Relaxed surfaces of Ba2Ru3O10 (C2/m)

Miller indices refer to the conventional cell with roughly a = 18.6 Å, b = 5.9 Å, c = 7.9 Å, beta = 112.6°. A slab's termination, or an adsorbate's site, needn't be the most stable one. Unless it was free, the lattice is the bulk crystal's, which may come from another functional.

A (100) slab (16 Ba, 80 O and 24 Ru atoms, net moment 0.2 μB), relaxed in r2SCAN with the first 52 atoms held:
120
Lattice="9.7626 0 0 -2.7612 9.3894 0 0 0 32.793" pbc="T T F"
O 3.579 0.907 12.486
O 7.057 5.568 12.482
O 5.116 3.373 12.58
O -1.125 8.05 12.574
Ru 3.668 4.425 13.539
Ru -2.571 9.1 13.529
O 5.88 1.104 13.986
Ba 0.516 3.147 14.046
O 7.515 3.29 13.988
O -0.391 5.785 13.982
Ba 4.025 7.858 14.044
O 1.257 7.998 13.99
O 1.46 0.582 14.403
O 4.948 5.287 14.409
O 8.608 0.731 14.468
O 3.289 3.017 14.541
O 2.336 5.439 14.472
O 6.802 7.697 14.53
Ru 7.106 1.877 15.226
Ru 0.832 6.575 15.221
Ba 3.763 0.714 15.773
Ba 7.261 5.398 15.769
O 5.816 2.842 16.076
O -0.459 7.537 16.068
O 6.704 0.318 16.395
O 8.464 2.662 16.393
O 0.443 5.013 16.395
O 2.184 7.363 16.398
O 1.344 2.488 16.723
O 4.831 7.183 16.715
Ba 3.387 4.627 17.022
Ba 6.885 9.312 17.017
Ru 0.053 3.45 17.569
Ru 3.542 8.148 17.564
O 7.358 7.008 18.25
O 3.846 2.329 18.26
O 8.312 4.586 18.319
O 2.04 9.294 18.322
O 2.187 0.054 18.387
O 5.699 4.738 18.381
Ba 6.623 2.168 18.747
Ba 0.369 6.878 18.745
O -0.372 2.027 18.801
O 1.276 4.24 18.808
O 3.133 6.735 18.803
O 4.768 8.922 18.805
Ru 3.456 0.925 19.261
Ru 6.979 5.6 19.252
O 2.01 1.975 20.216
O 5.532 6.652 20.21
O 3.59 4.458 20.308
O 7.068 9.118 20.305
O 5.446 2.351 7.834
O -0.788 7.041 7.845
O 2.402 0.292 8.187
O 5.908 4.987 8.183
Ba -1.067 4.536 8.737
Ba 2.435 9.239 8.737
Ru 5.312 3.546 9.101
Ru -0.944 8.238 9.106
O 3.729 4.209 9.634
O -2.538 8.885 9.625
O -0.566 2.11 9.727
O 2.918 6.818 9.732
O 1.221 4.525 9.864
O 4.728 9.214 9.858
O 4.94 1.875 10.314
O 6.663 4 10.286
O -1.329 6.56 10.317
O 0.402 8.708 10.292
Ba 2.19 2.027 10.384
Ba 5.68 6.71 10.379
Ru 8.696 0.765 10.758
Ru 2.421 5.475 10.765
O 7.343 1.746 11.71
O 1.063 6.455 11.714
O -0.875 4.192 11.772
O 2.639 8.908 11.775
O 0.319 1.159 12.068
Ru 5.377 1.43 12.125
O 3.801 5.872 12.075
Ru -0.9 6.102 12.123
O 5.875 8.658 12.144
Ru 7.075 3.659 12.202
O 2.359 3.978 12.151
Ru 0.827 8.375 12.204
Ru 1.751 3.932 20.597
Ru 5.237 8.603 20.594
O 4.751 1.413 20.684
Ru 0.076 1.618 20.657
O 6.896 4.15 20.672
O -1.49 6.093 20.674
Ru 3.592 6.336 20.66
O 0.617 8.859 20.678
O 8.002 1.106 21.018
O 1.753 5.823 21.019
O -0.161 3.593 21.075
O 3.323 8.302 21.078
Ru 8.256 4.594 22.019
Ru 1.977 9.297 22.026
Ba 5.047 3.422 22.407
Ba -1.224 8.103 22.406
O 0.619 1.323 22.467
O 2.187 3.589 22.5
O 4.126 6.029 22.472
O 5.676 8.278 22.503
O 5.894 0.859 22.978
O 7.765 3.21 23.004
O -0.351 5.544 22.971
O 1.497 7.907 23.008
O 3.174 0.803 23.179
O 6.692 5.509 23.171
Ru 2.105 2.156 23.682
Ru 5.611 6.848 23.688
Ba 8.353 0.973 24.052
Ba 2.098 5.672 24.056
O 3.326 3.122 24.604
O 6.825 7.825 24.607
O 0.907 1.974 24.939
O 4.421 6.648 24.951

A (11-1) slab (16 Ba, 80 O and 24 Ru atoms, net moment 1.5 μB), relaxed in r2SCAN with the first 67 atoms held:
120
Lattice="9.6542 0 0 4.6369 8.6189 0 0 0 34.849" pbc="T T F"
Ba 5.519 6.793 12.209
O 2.49 0.405 12.384
O 5.179 1.9 12.593
O 6.721 4.105 12.745
O 8.264 6.31 12.897
O 10.953 7.805 13.106
Ba 7.923 1.417 13.281
O 9.289 3.844 13.409
Ru 5.009 3.456 13.523
O 11.656 5.287 13.557
Ru 11.12 3.392 13.848
O 13.35 7.547 14.147
O 3.304 2.965 14.265
O 10.53 1.644 14.409
O 5.024 5.177 14.61
Ru 11.447 7.01 14.61
Ba 3.867 0.285 14.686
O 6.3 7.438 14.845
O 5.807 2.607 15.093
O 9.949 6.403 15.331
Ba 7.747 4.927 15.478
O 6.593 0.039 15.565
Ru 4.807 6.837 15.575
O 10.749 3.581 15.729
O 8.313 2.247 15.897
O 12.557 6.294 16.034
Ru 10.16 1.834 16.287
O 14.254 8.556 16.627
O 2.327 1.368 16.748
Ru 6.612 1.748 16.657
Ba 3.699 3.794 16.877
O 5.299 6.03 17.072
O 7.978 7.51 17.259
O 4.893 1.096 17.425
O 6.444 3.3 17.59
O 9.123 4.781 17.777
Ba 10.723 7.017 17.972
O 7.458 0.824 18.101
Ru 3.173 0.444 18.192
O 9.823 2.255 18.222
Ru 9.279 0.357 18.562
O 11.52 4.517 18.815
O 6.109 8.564 18.952
O 13.327 7.229 19.12
O 3.192 2.153 19.284
Ru 9.615 3.974 19.274
Ba 6.675 5.884 19.371
O 4.473 4.407 19.518
O 8.615 8.204 19.756
O 8.122 3.373 20.004
Ba 5.918 1.907 20.163
Ru 2.975 3.801 20.239
O 9.398 5.633 20.239
O 8.91 0.548 20.44
O 11.118 7.846 20.584
O 10.727 3.264 20.702
Ru 12.956 7.418 21.001
O 12.42 5.524 21.292
Ru 9.413 7.355 21.326
O 5.133 6.967 21.44
Ba 1.862 0.775 21.568
O 3.47 3.006 21.743
O 6.159 4.501 21.952
O 7.701 6.706 22.104
O 4.606 0.291 22.256
O 7.295 1.786 22.465
Ba 8.903 4.018 22.64
O 7.667 6.345 7.512
O 11.57 6.569 8.181
O 8.353 2.207 8.389
Ba 9.894 4.296 8.739
Ru 6.74 6.622 8.909
O 13.652 8.222 9.004
O 5.047 5.744 9.064
Ru 12.929 6.466 9.243
O 10.628 1.864 9.46
O 2.717 4.573 9.748
Ru 8.679 1.258 9.85
O 6.93 8.016 10.029
O 3.62 1.682 10.181
Ba 5.752 3.217 10.168
O 7.382 5.388 10.22
O 7.069 0.758 10.446
O 8.421 3.065 10.847
Ru 2.05 1.307 10.888
O 12.556 6.656 11.034
O 10.123 5.277 11.146
Ba 9.564 7.942 11.054
O 9.764 0.736 11.358
Ru 11.995 4.816 11.612
O 1.82 2.945 11.904
O 4.177 4.398 12.035
Ru 8.448 4.71 11.976
O 10.256 6.397 22.791
Ru 5.967 6.099 22.877
O 12.586 7.863 22.936
Ru 12.088 5.977 23.229
O 9.705 1.455 23.488
O 4.29 5.561 23.688
Ba 4.85 2.807 23.803
O 11.613 4.115 23.84
Ru 7.757 0.9 23.969
O 5.994 7.764 23.966
O 2.767 1.305 24.352
O 7.002 5.44 24.602
O 6.196 0.494 24.675
Ba 8.738 7.533 24.71
O 7.667 2.749 24.876
Ru 1.149 0.848 24.963
O 11.655 6.207 25.081
O 8.842 0.296 25.364
O 9.336 4.942 25.51
Ru 11.027 4.344 25.588
O 10.624 2.54 25.795
Ru 7.253 4.159 25.948
O 5.497 3.911 26.137
Ba 4.374 6.46 26.193
O 6.06 8.545 26.446
O 12.077 4.523 26.952
O 7.794 4.496 27.514

A (001) slab (16 Ba, 80 O and 24 Ru atoms, net moment 3.8 μB), relaxed in r2SCAN with the first 40 atoms held:
120
Lattice="9.6542 0 0 3.6571 11.1269 0 0 0 30.2892" pbc="T T F"
O 1.933 5.512 12.69
O 3.772 11.116 12.693
O 2.846 8.301 12.926
O 1.022 2.738 12.953
O 4.045 1.793 13.431
O 5.869 7.353 13.415
O 7.284 3.846 13.457
Ba 4.539 4.686 13.491
O 9.121 9.398 13.464
Ba 6.376 10.265 13.493
Ba 6.768 0.927 13.689
Ba 8.595 6.481 13.683
O 9.973 4.479 14.827
O 10.799 7.407 14.831
O 11.8 10.042 14.81
O 8.97 1.85 14.852
Ru 12.292 8.346 14.941
Ru 10.467 2.784 14.972
O 1.923 1.199 15.14
O 3.75 6.761 15.116
O 4.543 9.026 15.149
O 2.716 3.464 15.173
Ru 3.827 1.88 15.348
Ru 5.653 7.441 15.317
O 7.15 8.376 15.438
O 4.319 0.183 15.479
O 5.321 2.818 15.459
O 6.147 5.746 15.462
Ba 7.524 3.745 16.606
Ba 9.352 9.298 16.6
O 6.999 0.827 16.825
Ba 1.926 5.539 16.798
O 8.836 6.379 16.833
Ba 3.747 11.087 16.796
O 10.25 2.872 16.874
O 12.075 8.433 16.858
O 5.443 7.487 17.336
O 3.62 1.924 17.363
O 4.533 4.713 17.599
O 6.351 10.236 17.596
O 2.229 3.104 7.714
O 3.103 6.821 7.828
O 11.297 9.391 7.775
O 9.241 1.729 7.865
O 4.533 9.348 7.904
O 9.409 4.617 7.958
Ru 10.229 3.111 8.243
Ru 3.057 8.512 8.248
Ba 4.251 4.673 9.243
Ba 7.017 0.748 9.505
Ba 6.533 10.211 9.492
O 4.41 1.742 9.6
Ba 8.721 6.555 9.633
O 6.122 7.27 9.582
O 9.11 9.412 9.781
O 7.154 3.771 9.938
O 10.421 2.858 10.082
O 12.396 8.382 10.084
O 9.603 0.012 10.28
O 11.428 5.551 10.261
O 2.357 0.907 11.325
O 3.215 3.506 11.343
O 4.186 6.383 11.335
Ru 4.129 1.788 11.421
Ru 5.905 7.325 11.409
O 5.032 9.072 11.369
Ru 0.512 1.426 11.517
Ru 1.389 4.106 11.536
Ru 2.353 6.962 11.515
Ru 3.235 9.693 11.54
O 4.865 0.017 11.621
O 8.293 2.003 11.636
O 9.192 4.723 11.627
O 6.823 5.677 11.639
O 10.182 7.634 11.606
O 7.571 8.369 11.595
Ru 9.345 9.341 11.638
O 11.021 10.246 11.607
Ru 7.544 3.765 11.666
O 5.739 2.711 11.773
O 10.381 7.514 18.516
Ru 8.576 6.46 18.623
Ru 3.231 0.532 18.75
Ru 6.775 0.884 18.651
O 8.549 1.857 18.694
O 5.938 2.591 18.683
O 9.297 4.548 18.65
O 6.928 5.503 18.662
O 7.827 8.222 18.653
O 11.255 10.208 18.668
O 8.756 11.107 18.682
Ru 4.113 3.263 18.775
Ru 5.077 6.12 18.753
Ru 5.953 8.799 18.772
O 1.433 1.153 18.92
Ru 10.214 2.9 18.88
O 3.25 6.72 18.946
Ru 11.991 8.438 18.869
O 2.279 3.842 18.954
O 4.108 9.318 18.964
O 4.692 4.674 20.028
O 6.517 10.214 20.009
O 3.724 1.843 20.205
O 5.699 7.368 20.207
O 8.966 6.454 20.351
O 7.009 0.813 20.509
O 9.998 2.956 20.707
Ba 7.398 3.671 20.656
O 11.71 8.484 20.689
Ba 9.586 0.014 20.797
Ba 9.103 9.477 20.784
Ba 2.214 5.552 21.046
Ru 3.408 1.713 22.041
Ru 5.89 7.114 22.046
O 6.711 5.608 22.331
O 1.933 0.877 22.385
O 6.878 8.496 22.424
O 4.823 0.834 22.514
O 3.363 3.404 22.461
O 4.236 7.121 22.575

A (110) slab (16 Ba, 80 O and 24 Ru atoms, net moment 1.1 μB), relaxed in r2SCAN with the first 54 atoms held:
120
Lattice="9.9729 0 0 -3.1025 14.0643 0 0 0 28.1583" pbc="T T F"
Ba 3.776 3.639 11.912
Ba 7.207 10.67 11.929
O -0.177 5.893 11.997
O 3.24 12.914 11.999
O 8.222 1.516 12.197
O 1.692 8.545 12.183
Ba 6.898 6.305 12.478
Ba 0.351 13.337 12.486
Ru 3.011 7.239 12.729
Ru 9.533 0.212 12.771
O 5.575 1.592 12.815
O -0.958 8.609 12.809
O 1.228 3.789 12.937
O 4.646 10.805 12.937
Ru 7.005 2.686 13.086
Ru 0.468 9.705 13.083
O 8.484 4.065 13.312
O 1.935 11.086 13.315
O 4.297 5.942 13.362
O -2.248 12.973 13.374
O 2.657 1.647 13.453
O 6.08 8.668 13.452
Ru 0.055 5.19 13.601
Ru 3.468 12.2 13.601
O 1.645 6.402 13.931
O 5.063 13.412 13.931
O 5.869 3.926 14.083
O -0.679 10.942 14.076
O 0.127 1.456 14.228
O 3.545 8.466 14.227
Ru 1.721 2.669 14.557
Ru 5.135 9.678 14.557
O -0.89 6.201 14.706
O 2.533 13.221 14.706
O 7.438 1.895 14.785
O 3.254 3.783 14.843
O 0.893 8.926 14.796
O 6.678 10.803 14.846
Ru 4.722 5.163 15.075
Ru -1.815 12.183 15.072
O 0.544 4.063 15.222
O 3.962 11.079 15.221
O 6.148 6.259 15.349
O -0.385 13.277 15.344
Ru 8.732 0.592 15.387
Ru 2.178 7.63 15.429
Ba 4.838 1.532 15.672
Ba -1.708 8.563 15.68
O 3.498 6.323 15.976
O 6.941 13.352 15.961
O 1.95 1.954 16.16
Ba 7.956 4.199 16.23
O 5.367 8.975 16.161
Ba 1.414 11.23 16.247
O 3.853 2.261 7.476
O 8.045 8.632 8.002
O -0.639 11.376 8.107
O 6.68 2.901 8.594
O 1.843 0.584 8.703
O 5.54 7.26 8.746
O 2.756 7.306 8.788
O 9.155 0.247 8.908
Ru 3.018 1.917 8.904
Ru 6.682 8.613 9.045
O 1.326 9.875 9.28
Ru 6.592 4.338 9.535
O 5.887 10.144 9.456
Ru 0.243 11.307 9.544
O 2.124 3.283 9.622
O 8.034 5.334 9.647
O 1.526 12.518 9.803
Ru 3.959 6.72 9.855
Ru -2.59 13.87 9.947
O 4.864 5.057 9.977
Ba 6.651 0.561 10.145
Ba 0.142 7.664 10.098
O 4.1 1.433 10.255
O -1.487 12.457 10.276
O 7.441 8.192 10.627
Ba 3.401 10.415 10.677
Ba -0.23 3.395 10.83
O 2.634 6.092 11.196
O 6.052 13.154 11.249
O 4.327 7.86 11.283
O -0.106 10.662 11.32
O 0.808 0.967 11.359
O 6.514 3.735 11.356
O 5.296 4.207 16.839
O -1.325 11.133 16.803
O 4.382 13.901 16.799
O 9.111 1.714 16.909
O 0.863 7.009 16.875
O 2.556 8.776 16.962
Ba 5.419 11.473 17.329
Ba 1.788 4.453 17.482
O 7.722 6.677 17.531
O 6.676 2.411 17.882
O 1.089 13.436 17.903
Ba 1.642 0.243 18.013
Ba 5.048 7.205 18.06
Ru 7.78 0.998 18.212
O 0.325 9.811 18.181
Ru 1.231 8.148 18.303
O 3.664 2.35 18.356
O 7.129 9.534 18.511
O 3.065 11.586 18.536
Ru 4.947 3.561 18.614
Ru -1.402 10.531 18.624
O -0.698 4.724 18.702
O 3.864 4.993 18.878
Ru 8.48 6.255 19.113
O 9.11 0.557 19.25
Ru 2.172 12.951 19.255
O -0.35 7.609 19.413
O 2.434 7.562 19.37
O 6.45 0.22 19.456
O -1.49 11.967 19.565
O 5.829 3.492 20.052
O 7.117 6.237 20.156
O 1.336 12.607 20.682

A (31-1) slab (16 Ba, 80 O and 24 Ru atoms, net moment 0.2 μB), relaxed in r2SCAN with the first 57 atoms held:
120
Lattice="9.7626 0 0 -1.7923 9.8105 0 0 0 31.9734" pbc="T T F"
O 5.097 7.393 12.262
O 5.144 4.646 12.409
O 7.71 7.263 12.362
Ru 0.043 4.498 12.636
Ru 6.43 6.078 12.673
O 2.149 1.639 12.793
Ba 0.26 8.496 12.946
O 7.877 4.722 13.105
Ba 4.922 2.003 13.153
O 7.686 1.981 13.306
O 3.204 8.846 13.593
O 0.514 5.9 13.88
Ba 3.278 5.878 14.033
O 0.323 3.159 14.081
Ba 6.148 9.195 14.24
O 6.05 6.242 14.393
Ru 1.77 1.803 14.513
Ru 8.157 3.382 14.55
O 0.49 0.618 14.824
O 3.056 3.234 14.777
O 3.102 0.488 14.924
O 6.341 3.407 15.192
O -1.185 7.483 15.313
O 5.829 0.738 15.469
Ru 2.814 9.081 15.533
O 1.463 7.668 15.627
Ru 0.104 6.265 15.723
O 8.641 4.804 15.773
O 4.105 7.867 15.943
O 8.144 2.146 16.031
O 1.606 5.036 16.336
O 4.221 4.905 16.433
O 1.66 2.284 16.483
Ru 6.33 2.171 16.67
Ru 2.951 3.712 16.751
O 6.607 9.118 16.85
Ba 6.524 6.157 17.005
O 4.397 2.36 17.182
Ba -0.379 9.459 17.233
O 2.389 9.435 17.381
O -0.297 6.498 17.658
O 6.78 3.56 17.936
O 6.564 0.825 18.134
Ba -0.215 3.536 18.084
Ba 2.645 6.838 18.312
O 2.561 3.877 18.466
Ru 4.631 1.014 18.647
Ru 6.218 9.283 18.566
O 9.301 0.901 18.834
O 4.948 8.09 18.883
O 7.562 7.96 18.98
O 2.817 1.039 19.286
O 5.063 5.128 19.374
O 0.527 8.191 19.544
Ru -0.698 6.73 19.593
O 7.706 5.327 19.689
Ru 6.354 3.914 19.784
O -0.239 8.204 7.079
O 4.341 6.62 7.33
O 2.636 8.757 7.872
O 2.715 0.798 8.107
Ru 0.803 8.83 8.271
O 5.766 4.055 8.683
Ru 3.437 7.112 8.675
O 1.628 6.805 8.836
Ba 5.488 1.15 9.106
O 1.319 4.238 9.296
Ba 8.427 4.259 9.29
O 8.361 1.323 9.572
O 4.295 8.308 9.794
O -0.09 8.811 9.821
O 3.766 5.514 9.866
Ba 6.963 8.373 10.094
Ba 1.619 1.813 10.304
Ru 5.248 4.234 10.367
Ru 1.817 5.545 10.457
O 4 2.986 10.643
O 6.552 5.67 10.648
O 6.589 2.886 10.836
O 0.022 5.734 11.126
O 2.345 9.798 11.154
Ru 8.088 1.585 11.433
O -0.456 3.077 11.399
O 6.735 0.213 11.611
O 2.384 7.138 11.584
Ru 3.611 8.575 11.696
O 9.421 0.357 11.853
O 1.865 4.434 11.992
O 5.148 2.427 19.872
O 0.604 5.496 20.019
O 2.865 9.579 20.184
O 7.807 2.747 20.516
O 0.672 2.633 20.571
O 6.067 9.752 20.581
Ru 1.019 9.598 20.739
Ru 9.144 1.408 20.825
Ba 3.042 3.737 20.891
O 3.085 6.531 21.103
O 0.861 0.037 21.156
Ba 5.977 7.175 21.185
O -1.087 7.015 21.44
O 5.676 4.007 21.803
O 3.315 1.24 22.085
Ba 6.059 1.095 22.21
O 1.249 8.305 22.235
Ba -0.479 4.503 22.303
O 8.755 1.527 22.55
Ru -0.728 8.609 22.578
Ru 2.668 7.058 22.733
O 3.751 8.331 23.273
O 7.512 8.335 23.32
O 1.739 3.102 23.499
Ru 5.574 4.662 23.532
O 4.053 5.608 23.451
O 7.072 5.554 23.533
O 1.442 6.181 23.617
O 1.428 0.226 23.842
Ru 2.581 1.603 23.755
O 5.598 3.175 24.389
O 3.742 1.293 24.937

A (31-1) slab (16 Ba, 80 O and 24 Ru atoms, net moment 0.1 μB), relaxed in r2SCAN with the first 63 atoms held:
120
Lattice="9.7626 0 0 -1.7923 9.8105 0 0 0 32.6915" pbc="T T F"
Ru 8.095 1.615 12.181
O 6.737 0.213 12.277
O 2.37 7.143 12.435
Ru 3.593 8.61 12.371
O 9.385 0.397 12.591
O 1.859 4.474 12.711
O 5.097 7.393 12.98
O 5.144 4.646 13.127
O 7.71 7.263 13.08
Ru 0.043 4.498 13.354
Ru 6.43 6.078 13.391
O 2.149 1.639 13.511
Ba 0.26 8.496 13.664
O 7.877 4.722 13.823
Ba 4.922 2.003 13.871
O 7.686 1.981 14.024
O 3.204 8.846 14.311
O 0.514 5.9 14.598
O 0.323 3.159 14.799
Ba 3.278 5.878 14.751
Ba 6.148 9.195 14.958
O 6.05 6.242 15.111
Ru 1.77 1.803 15.231
Ru 8.157 3.382 15.268
O 0.49 0.618 15.542
O 3.056 3.234 15.495
O 3.102 0.488 15.642
O 6.341 3.407 15.911
O -1.185 7.483 16.031
O 5.829 0.738 16.187
O 1.463 7.668 16.345
Ru 2.814 9.081 16.251
Ru 0.104 6.265 16.441
O 8.641 4.804 16.491
O 8.144 2.146 16.749
O 4.105 7.867 16.661
O 1.606 5.036 17.054
O 1.66 2.284 17.201
O 4.221 4.905 17.152
Ru 6.33 2.171 17.388
Ru 2.951 3.712 17.469
O 6.607 9.118 17.568
Ba 6.524 6.157 17.723
O 4.397 2.36 17.9
Ba -0.379 9.459 17.951
O 2.389 9.435 18.099
O -0.297 6.498 18.376
O 6.78 3.56 18.654
Ba -0.215 3.536 18.802
O 6.564 0.825 18.852
Ba 2.645 6.838 19.03
O 2.561 3.877 19.185
Ru 6.218 9.283 19.284
Ru 4.631 1.014 19.365
O 9.301 0.901 19.552
O 4.948 8.09 19.601
O 7.562 7.96 19.698
O 2.817 1.039 20.004
O 5.063 5.128 20.092
Ru -0.698 6.73 20.311
O 0.527 8.191 20.262
O 7.706 5.327 20.407
Ru 6.354 3.914 20.502
O 8.922 2.365 7.496
O 4.065 6.747 7.79
O 5.941 9.584 8.279
Ru 9.036 0.927 8.422
O -0.746 7.305 8.607
O 1.687 9.364 8.589
O 0.928 0.266 8.72
Ru 0.363 8.461 9.314
O 5.776 3.977 9.363
Ru 3.561 6.935 9.356
Ba 5.479 1.177 9.739
O 1.666 7.033 9.736
Ba 8.439 4.462 9.823
O 1.332 4.362 9.99
O 8.545 1.553 10.102
O 4.138 8.322 10.437
O 3.748 5.51 10.611
Ba 6.846 8.233 10.863
O -0.134 8.817 10.962
Ba 1.701 1.942 11.056
Ru 5.316 4.192 11.108
O 4.047 2.846 11.193
Ru 1.788 5.624 11.223
O 6.593 5.682 11.342
O 6.651 2.867 11.546
O 4.121 0.019 11.884
O 0.004 5.766 11.874
O -0.455 3.085 12.107
O 5.156 2.45 20.653
O 0.543 5.485 20.791
O 2.887 9.58 20.855
O 7.81 2.674 21.258
O 6.054 9.704 21.274
O 0.627 2.572 21.376
Ru 1.084 9.685 21.486
Ru 9.126 1.313 21.593
O 2.918 6.651 21.592
Ba 3.008 3.612 21.714
Ba 5.722 7.085 21.864
O -0.888 9.775 22.009
O -1.262 7 22.274
O 6.221 4.569 22.514
O 3.262 1.131 22.722
Ba 5.924 0.954 23.037
Ba -0.792 4.37 22.994
O 1.223 8.296 22.956
O 8.725 1.273 23.296
Ru 2.67 6.805 23.32
Ru -0.632 8.397 23.31
O 3.96 5.455 23.555
O 3.683 8.121 23.934
O 1.319 5.92 24.03
Ru 5.549 4.292 24.243
O 4.392 3 24.303
O 6.957 3.231 24.538
O -1.161 8.576 24.875
O 5.845 5.489 25.399

A (51-3) slab (24 Ba, 120 O and 36 Ru atoms, net moment 0.8 μB), relaxed in r2SCAN with the first 86 atoms held:
180
Lattice="9.9729 0 0 1.4956 17.2847 0 0 0 30.7741" pbc="T T F"
Ru 8.427 9.895 12.184
O 8.289 1.423 12.418
Ru 9.274 15.387 12.38
O 3.646 6.449 12.531
O 8.852 11.754 12.477
Ba 6.251 12.703 12.59
O 0.963 0.849 12.656
O 3.881 0.249 12.88
O 6.357 6.159 12.903
O 7.906 16.736 12.903
O 1.614 4.609 13.04
O 8.972 5.388 12.968
O 4.066 10.528 13.085
O 1.531 11.329 13.072
O 7.001 9.924 13.313
O 4.33 4.321 13.406
Ba 3.195 15.364 13.362
O 9.651 9.337 13.542
O 10.568 16.316 13.474
Ru 10.138 12.71 13.557
Ru 9.506 0.879 13.782
Ba 6.879 3.373 13.825
O 8.924 14.179 13.839
O 6.083 15.007 13.899
O 9.807 2.819 14.106
Ru 4.824 6.182 14.053
Ru 6.312 16.742 14.159
O 5.053 7.917 14.313
Ba 2.762 2.266 14.387
Ru 10.107 4.759 14.43
O 2.212 8.745 14.373
O 10.54 6.608 14.738
Ru 0.998 10.213 14.655
O 1.484 13.586 14.67
O 5.31 1.318 14.806
Ba 7.941 7.56 14.85
O 4.135 12.999 14.899
O 9.605 11.595 15.14
O 7.069 12.396 15.127
O 0.669 0.251 15.244
O 8.026 1.03 15.172
O 5.759 5.39 15.332
O 3.229 6.188 15.31
O 4.779 16.764 15.309
O 8.677 4.79 15.556
Ba 4.884 10.221 15.622
O 2.283 11.17 15.735
O 7.49 16.474 15.681
O 1.352 4.215 15.795
Ru 1.861 7.536 15.832
Ru 2.709 13.028 16.028
O 10.62 9.009 16.113
O 7.782 9.867 16.147
Ba 10.05 15.539 16.081
Ru 6.483 1.052 16.333
Ru 8.015 11.601 16.396
O 3.01 14.969 16.365
O 6.715 2.786 16.582
O 3.877 3.645 16.617
Ba 5.943 14.399 16.649
Ru 3.311 16.91 16.702
Ru 2.663 5.117 16.897
O 3.173 8.438 16.935
O 2.241 1.484 16.994
O 8.503 13.464 17.049
Ba 9.613 2.433 17.108
O 5.82 7.863 17.173
O 1.295 6.465 17.42
O 8.738 7.263 17.397
O 1.241 13.174 17.42
O 3.856 12.403 17.486
O 7.428 0.258 17.603
O 4.893 1.058 17.589
O 6.471 11.623 17.557
O 1.885 16.939 17.83
Ba 6.556 5.094 17.879
O 9.187 11.336 17.924
O 3.957 6.046 17.992
Ru 3.526 2.44 18.074
O 4.536 16.352 18.06
Ru 4.39 7.894 18.3
Ba 1.763 10.387 18.343
O 2.313 3.909 18.357
O 9.445 4.737 18.417
O 4.691 9.834 18.624
Ru 9.681 13.196 18.571
O 4.799 12.098 8.143
O 6.454 10.017 8.197
O 7.552 14.923 8.299
O 2.182 8.935 8.503
O 3.054 16.474 8.545
O 9.999 10.599 8.583
O 10.79 15.092 8.76
Ba 8.35 8.352 8.916
Ba 3.297 13.843 9.172
Ru 5.909 11.285 9.257
O 9.836 0.97 9.499
Ru 1.389 9.912 9.611
Ru 1.537 16.518 9.551
Ba 9.458 12.862 9.723
O 6.812 12.79 9.751
O 7.208 1.821 9.922
Ru 6.905 15.076 9.857
O 1.909 11.633 10.077
O 6.675 6.777 10.182
O 7.092 16.917 10.206
Ba 3.085 0.467 10.446
Ru 6.099 3.282 10.44
O 9.257 6.149 10.353
O 5.197 15.067 10.431
O 2.306 5.494 10.619
O 7.39 10.241 10.62
O 4.755 10.985 10.636
O 4.697 4.414 10.658
O 10.036 9.244 10.69
O 9.767 16.475 10.773
O 2.461 15.939 10.948
O 7.538 4.217 11.051
O 2.552 9.549 11.121
Ba 10.002 3.196 11.209
Ru 6.951 0.513 11.305
O 7.952 14.471 11.265
O 2.758 2.841 11.504
Ru 7.809 6.15 11.469
O 5.616 1.979 11.647
Ba 5.227 8.46 11.628
Ru 3.142 4.57 11.847
O 3.436 13.022 11.816
Ru 3.046 11.272 11.869
O 10.502 13.905 12.048
O 8.205 7.941 12.053
Ba 1.094 7.317 12.22
Ru 9.705 6.48 18.676
Ba 7.559 9.192 18.777
Ru 4.987 11.747 18.913
O 10.005 14.933 18.947
O 7.246 15.816 19.056
O 4.795 3.36 19.228
Ru 5.82 17.277 19.223
O 5.284 13.674 19.296
Ba 2.777 14.658 19.287
O 10.196 8.316 19.386
O 0.296 1.949 19.538
O 2.994 1.333 19.659
O 8.035 13.234 19.723
O 5.576 7.438 19.763
O 2.935 7.963 19.781
O 8.102 6.551 19.879
O 10.5 12.358 19.876
Ba 8.146 0.023 20.045
O 7.584 2.644 20.028
O 3.621 11.785 20.099
Ru 6.6 14.529 20.202
O 5.656 0.923 20.286
O 0.819 6.17 20.275
O 6.216 11.243 20.446
Ru 5.888 2.785 20.609
O 6.143 4.845 20.568
Ba 3.38 5.276 20.615
O 5.484 16.017 20.644
O 8.813 10.547 20.756
Ru 1.222 1.428 20.947
Ru 1.381 8.087 20.917
O 2.863 16.977 20.96
Ba 9.309 4.218 21.231
O 1.735 9.789 21.18
Ru 7.674 12.057 21.208
Ru 6.653 6.521 21.278
Ba 4.381 9.385 21.458
O 2.048 2.827 21.599
O 6.989 8.557 21.821
O 7.049 13.841 21.851
O 9.737 1.526 21.985
O 5.325 2.867 22.191
O 5.161 6.729 22.202
O 2.175 7.17 22.186
Ru 8.463 9.47 22.217
O 9.824 8.379 22.353
O 7.758 5.917 22.485
O 8.033 11.15 22.92
